Relaxed structures: Pnma YScO3(001) on I-42d CuInSe2(110)

2 cells of YScO3(001) on 2 of CuInSe2(110), with [010] along [1-10]; the film is strained by +3.7% and +1.6% in the plane and −1.9% along its normal. The learned potential PET-MAD placed the film on the substrate, for up to three pairs of terminations. DFT then relaxed up to 6 Å on each side of the interface, with the rest of the substrate held and the rest of the film rigid, and the same atoms of each slab alone.

The interface (22 Cu, 22 In, 84 O, 28 Sc, 44 Se and 28 Y atoms), relaxed in r2SCAN+rVV10:
228
Lattice="4.7131 6.689 0 -9.4933 6.689 0 0 0 53.76" pbc="T T F"
Se -6.941 7.616 7.019
Se 0.162 7.616 7.019
Se -2.388 4.078 7.186
Se -4.778 10.767 7.186
In -9.012 6.515 7.89
In -1.908 6.515 7.89
Cu -6.826 9.763 7.907
Cu 0.277 9.763 7.907
Cu -6.184 6.815 9.128
Cu 0.919 6.815 9.128
Se -5.91 4.343 9.231
Se 1.193 4.343 9.231
In -1.187 3.265 9.332
In -3.577 9.954 9.332
Se -3.761 7.378 9.463
Se 3.342 7.378 9.463
Se -7.209 7.451 11.232
Se -0.106 7.451 11.232
Cu -2.399 6.683 11.338
Cu 4.705 6.683 11.338
In -4.744 3.377 11.355
In 2.359 3.377 11.355
Se -2.302 4.273 11.489
Se -4.692 10.962 11.489
Se -1.115 0.937 13.28
Se -3.506 7.626 13.28
Cu -1.195 3.345 13.403
In -5.942 6.689 13.403
In 1.161 6.689 13.403
Cu -3.585 10.034 13.403
Se 1.099 4.08 13.527
Se -1.291 10.769 13.527
Se -2.453 4.08 15.325
Se -4.843 10.769 15.325
In 0 0 15.449
Cu -4.747 3.344 15.449
Cu 2.357 3.344 15.449
In -2.39 6.689 15.449
Se -7.057 7.626 15.572
Se 0.046 7.626 15.572
Se -5.862 4.282 17.371
Se 1.241 4.282 17.371
In -1.195 3.345 17.494
Cu -5.942 6.689 17.494
Cu 1.161 6.689 17.494
In -3.585 10.034 17.494
Se -3.648 7.424 17.618
Se 3.455 7.424 17.618
Se -7.199 7.424 19.416
Se -0.096 7.424 19.416
Cu 0 0 19.54
In -4.747 3.344 19.54
In 2.357 3.344 19.54
Cu -2.39 6.689 19.54
Se -2.31 4.282 19.664
Se -4.701 10.971 19.664
Se -1.115 0.937 21.462
Se -3.506 7.626 21.462
Cu -1.195 3.345 21.586
In -5.942 6.689 21.586
In 1.161 6.689 21.586
Cu -3.585 10.034 21.586
Se 1.099 4.08 21.709
Se -1.291 10.769 21.709
Se -2.477 4.077 23.462
Se -4.907 10.758 23.455
In -9.45 6.676 23.618
Cu -0.028 9.996 23.616
Cu 2.287 3.39 23.685
In -2.405 6.678 23.658
Se -7.046 7.678 23.745
Se 0.039 7.616 23.752
Se -5.912 4.332 25.438
Se 1.137 4.419 25.543
In -3.53 9.94 25.493
In -1.243 3.301 25.612
Cu -5.863 6.72 25.597
Cu 1.116 6.833 25.751
Se 3.47 7.394 25.783
Se -3.565 7.369 25.912
In -7.1 9.892 27.421
Cu 0.111 1.278 27.591
Se -4.703 10.863 27.633
Se -2.518 4.139 27.666
Se -7.014 7.313 27.663
Se 0.012 7.623 27.703
Cu -2.126 6.506 27.848
In -0.563 10.187 27.813
O -0.326 2.2 29.231
O -5.25 5.135 29.158
O -2.267 9.584 29.2
O 2.249 6.19 29.421
O 2.27 3.405 29.521
Y -4.462 8.393 29.631
O -2.844 6.901 29.757
Y 2.334 8.311 29.869
Y -2.534 11.598 30.053
Sc -5.876 11.724 30.137
Y 0.501 4.661 30.243
Sc -3.492 4.918 30.17
Sc -8.16 8.207 30.163
Sc -1.131 8.174 30.203
O 0.505 9.555 30.628
O -4.276 13.021 30.695
O -6.219 7.698 31.007
O -4.518 10.123 30.98
O -1.594 4.298 31.056
O -0.001 6.642 31.146
O 0.833 2.625 31.765
O 2.534 4.992 31.831
O -3.971 5.571 31.963
O 2.861 7.959 32.012
O -1.976 8.45 31.969
O -1.933 11.343 32.084
Y -1.879 6.242 32.605
Y -6.572 9.619 32.625
Sc -1.005 3.155 32.721
Sc -5.664 6.514 32.696
Sc 1.36 6.534 32.746
Sc -3.337 9.794 32.744
Y -0.109 10.065 32.828
Y 4.616 6.722 32.92
O -0.075 5.018 33.413
O -4.778 8.36 33.398
O -7.477 7.077 33.712
O -4.471 11.323 33.74
O -2.715 3.657 33.778
O 0.357 8.001 33.794
O -0.372 2.027 34.374
O -5.119 5.371 34.374
O 2.655 6.323 34.374
O -2.091 9.668 34.374
O 2.307 3.357 34.699
O -2.439 6.701 34.699
Y 2.258 8.394 35.251
Y -2.488 11.738 35.251
Sc -3.343 4.837 35.389
Sc -8.09 8.181 35.389
Sc -0.985 8.183 35.389
Sc -5.732 11.527 35.389
Y 0.517 4.624 35.527
Y -4.23 7.968 35.527
O 0.463 9.662 36.078
O -4.283 13.006 36.078
O -1.568 4.303 36.406
O 0.119 6.696 36.404
O -6.315 7.647 36.406
O -4.628 10.04 36.404
O 0.805 2.627 37.029
O 2.492 5.023 37.029
O -3.942 5.972 37.029
O -2.254 8.367 37.029
O 2.837 7.988 37.356
O -1.91 11.333 37.356
Y -1.857 6.297 37.908
Y -6.603 9.641 37.908
Sc -0.97 3.164 38.045
Sc -5.716 6.508 38.045
Sc 1.389 6.509 38.043
Sc -3.358 9.854 38.043
Y 4.631 6.722 38.181
Y -0.115 10.067 38.181
O -0.065 5.028 38.734
O -4.812 8.372 38.734
O -2.745 3.698 39.062
O -7.492 7.042 39.062
O 0.282 7.994 39.06
O -4.464 11.338 39.06
O -0.372 2.027 39.686
O -5.119 5.371 39.686
O 2.655 6.323 39.686
O -2.091 9.668 39.686
O 2.307 3.357 40.011
O -2.439 6.701 40.011
Y 2.258 8.394 40.563
Y -2.488 11.738 40.563
Sc -3.343 4.837 40.701
Sc -8.09 8.181 40.701
Sc -0.985 8.183 40.701
Sc -5.732 11.527 40.701
Y 0.517 4.624 40.839
Y -4.23 7.968 40.839
O 0.463 9.662 41.39
O -4.283 13.006 41.39
O -1.568 4.303 41.718
O 0.119 6.696 41.716
O -6.315 7.647 41.718
O -4.628 10.04 41.716
O 0.823 2.662 42.319
O 2.467 4.993 42.321
O -3.923 6.006 42.319
O -2.279 8.337 42.321
O 2.843 7.986 42.665
O -1.903 11.331 42.665
Y -1.848 6.288 43.213
Y -6.595 9.632 43.213
Sc -0.95 3.127 43.339
Sc -5.697 6.471 43.339
Sc 1.427 6.502 43.342
Sc -3.319 9.847 43.342
Y 4.623 6.727 43.549
Y -0.124 10.072 43.549
O -0.081 5.042 44.008
O -4.828 8.387 44.008
O -2.71 3.774 44.263
O -7.456 7.119 44.263
O 0.219 7.939 44.262
O -4.528 11.284 44.262
O -0.313 1.978 44.958
O -5.059 5.323 44.958
O 2.724 6.29 44.959
O -2.023 9.634 44.959
O 2.27 3.382 45.662
O -2.476 6.726 45.662
Y 2.307 8.367 45.92
Y -2.439 11.711 45.92
Sc -3.179 4.667 45.984
Sc -7.926 8.011 45.984
Sc -0.771 8.084 45.989
Sc -5.517 11.428 45.989
Y 0.371 4.722 46.071
Y -4.375 8.066 46.071
O 0.492 9.641 46.434
O -4.255 12.986 46.434
O -1.512 3.821 46.74
O 0.583 6.795 46.743
O -6.259 7.165 46.74
O -4.164 10.14 46.743

The strained slab of Pnma YScO3(001) alone (84 O, 28 Sc and 28 Y atoms), relaxed in r2SCAN+rVV10:
140
Lattice="4.7131 6.689 0 -9.4933 6.689 0 0 0 30.72" pbc="T T F"
O -0.394 2.469 6.667
O -5.186 5.877 6.673
O 2.239 6.208 6.668
O -2.585 9.565 6.672
O -7.133 10.012 6.928
Y -4.426 8.104 7.247
O -2.614 6.825 7.263
Y 2.417 8.291 7.317
Y -2.364 11.653 7.348
Sc -8.238 8.338 7.436
Sc -5.931 11.617 7.435
Sc -3.542 4.994 7.496
Sc -1.2 8.314 7.496
Y 0.528 4.609 7.554
O 0.512 9.628 7.687
O -4.232 12.973 7.761
O -1.614 4.341 8.41
O 0.059 6.717 8.41
O -6.356 7.691 8.436
O -4.685 10.061 8.435
O 0.799 2.6 9.132
O 2.515 5.035 9.132
O -3.996 5.59 9.301
O -1.915 8.544 9.3
O 2.878 7.961 9.379
O -1.931 11.35 9.4
Y -1.868 6.3 9.844
Y -6.573 9.617 9.886
Sc -1.004 3.205 10.074
Sc -5.71 6.524 10.062
Sc 1.338 6.529 10.071
Sc -3.371 9.843 10.061
Y 4.626 6.73 10.225
Y -0.14 10.089 10.206
O -0.088 5.046 10.727
O -4.764 8.342 10.714
O -2.735 3.636 11.11
O -7.494 7.032 11.072
O 0.35 8.014 11.109
O -4.449 11.353 11.072
O -0.369 2.027 11.698
O -5.115 5.371 11.698
O 2.659 6.323 11.699
O -2.088 9.667 11.699
O 2.311 3.357 12.024
O -2.436 6.701 12.024
Y 2.262 8.393 12.575
Y -2.484 11.738 12.575
Sc -3.339 4.836 12.713
Sc -8.086 8.181 12.713
Sc -0.981 8.182 12.714
Sc -5.728 11.527 12.714
Y 0.52 4.623 12.851
Y -4.226 7.968 12.851
O 0.467 9.661 13.403
O -4.28 13.006 13.403
O -1.564 4.303 13.73
O 0.122 6.695 13.729
O -6.311 7.647 13.73
O -4.624 10.04 13.729
O 0.809 2.627 14.354
O 2.496 5.023 14.354
O -3.938 5.972 14.354
O -2.251 8.367 14.354
O 2.841 7.988 14.681
O -1.906 11.333 14.681
Y -1.853 6.296 15.233
Y -6.599 9.641 15.233
Sc -0.966 3.164 15.37
Sc -5.713 6.508 15.37
Sc 1.393 6.509 15.368
Sc -3.354 9.854 15.368
Y 4.635 6.722 15.506
Y -0.111 10.066 15.506
O -0.061 5.028 16.059
O -4.808 8.372 16.059
O -2.741 3.698 16.386
O -7.488 7.042 16.386
O 0.286 7.994 16.385
O -4.461 11.338 16.385
O -0.369 2.027 17.01
O -5.115 5.371 17.01
O 2.659 6.323 17.011
O -2.088 9.667 17.011
O 2.311 3.357 17.336
O -2.436 6.701 17.336
Y 2.262 8.393 17.887
Y -2.484 11.738 17.887
Sc -3.339 4.836 18.025
Sc -8.086 8.181 18.025
Sc -0.981 8.182 18.026
Sc -5.728 11.527 18.026
Y 0.52 4.623 18.163
Y -4.226 7.968 18.163
O 0.467 9.661 18.715
O -4.28 13.006 18.715
O -1.564 4.303 19.042
O 0.122 6.695 19.041
O -6.311 7.647 19.042
O -4.624 10.04 19.041
O 0.827 2.661 19.644
O 2.471 4.993 19.646
O -3.92 6.006 19.644
O -2.276 8.337 19.646
O 2.847 7.986 19.989
O -1.899 11.331 19.989
Y -1.844 6.287 20.538
Y -6.591 9.632 20.538
Sc -0.946 3.127 20.663
Sc -5.693 6.471 20.663
Sc 1.431 6.502 20.667
Sc -3.316 9.847 20.667
Y 4.627 6.727 20.874
Y -0.12 10.072 20.874
O -0.078 5.042 21.333
O -4.824 8.386 21.333
O -2.706 3.774 21.587
O -7.453 7.118 21.587
O 0.223 7.939 21.586
O -4.524 11.283 21.586
O -0.309 1.978 22.282
O -5.055 5.323 22.282
O 2.728 6.289 22.283
O -2.019 9.634 22.283
O 2.274 3.382 22.987
O -2.473 6.726 22.987
Y 2.311 8.367 23.245
Y -2.436 11.711 23.245
Sc -3.175 4.667 23.309
Sc -7.922 8.011 23.309
Sc -0.767 8.084 23.314
Sc -5.513 11.428 23.314
Y 0.375 4.722 23.396
Y -4.372 8.066 23.396
O 0.496 9.641 23.759
O -4.251 12.985 23.759
O -1.508 3.821 24.065
O 0.587 6.795 24.068
O -6.255 7.165 24.065
O -4.16 10.14 24.068
